Relaxed structures: Fm-3m Co2FeAl(110) on F-43m ZnS(110)

1 cell of Co2FeAl(110) on 1 of ZnS(110), with [1-10] along [1-10]; the film is strained by −4.8% and −4.8% in the plane and +5.3% along its normal. The learned potential PET-MAD placed the film on the substrate, for up to three pairs of terminations. DFT then relaxed up to 6 Å on each side of the interface, with the rest of the substrate held and the rest of the film rigid, and the same atoms of each slab alone.

The interface (6 Al, 12 Co, 6 Fe, 10 S and 10 Zn atoms), relaxed in r2SCAN+rVV10:
44
Lattice="3.7975 0 0 0 5.3705 0 0 0 43.2" pbc="T T F"
S 3.796 4.121 6.659
Zn 1.896 3.067 7.224
Zn 0.002 5.366 8.599
S 1.9 1.343 8.701
Zn 1.9 2.696 10.607
S 0.001 4.047 10.558
Zn 0 0 12.478
S 1.899 1.343 12.478
Zn 1.899 2.685 14.376
S 0 4.028 14.376
Zn 0 0 16.275
S 1.899 1.343 16.275
Zn 1.899 2.685 18.174
S 0 4.028 18.174
Zn 0.022 0.016 20.061
S 1.921 1.346 20.079
S 0.045 4.014 21.932
Zn 1.936 2.691 21.98
S 2.037 1.375 23.898
Zn 0.01 5.166 23.91
Al 1.113 3.294 25.907
Fe 1.125 0.581 26.034
Co 3 1.928 26.063
Co 3.038 4.606 26.171
Al 3.023 0.6 28.115
Co 1.117 1.941 28.062
Fe 3.022 3.266 28.091
Co 1.129 4.611 28.086
Fe 1.131 0.589 30.129
Al 1.131 3.273 30.129
Co 3.032 4.617 30.144
Co 3.029 1.926 30.152
Al 3.032 0.587 32.184
Co 1.133 1.929 32.184
Fe 3.032 3.272 32.184
Co 1.133 4.614 32.184
Fe 1.133 0.587 34.285
Co 3.032 1.929 34.285
Al 1.133 3.272 34.285
Co 3.032 4.614 34.285
Al 3.032 0.587 36.387
Co 1.133 1.929 36.387
Fe 3.032 3.272 36.387
Co 1.133 4.614 36.387

The strained slab of Fm-3m Co2FeAl(110) alone (6 Al, 12 Co and 6 Fe atoms), relaxed in r2SCAN+rVV10:
24
Lattice="3.7975 0 0 0 5.3705 0 0 0 24" pbc="T T F"
Al 1.201 3.297 6.748
Fe 1.201 0.612 6.944
Co 3.1 1.952 6.96
Co 3.1 4.643 6.96
Co 1.201 1.967 8.934
Co 1.201 4.628 8.934
Al 3.1 0.612 8.991
Fe 3.1 3.297 8.952
Fe 1.201 0.612 10.999
Co 3.1 1.954 11.01
Al 1.201 3.297 11.002
Co 3.1 4.64 11.01
Al 3.1 0.612 13.051
Co 1.201 1.955 13.051
Fe 3.1 3.297 13.051
Co 1.201 4.64 13.051
Fe 1.201 0.612 15.152
Co 3.1 1.955 15.152
Al 1.201 3.297 15.152
Co 3.1 4.64 15.152
Al 3.1 0.612 17.254
Co 1.201 1.955 17.254
Fe 3.1 3.297 17.254
Co 1.201 4.64 17.254
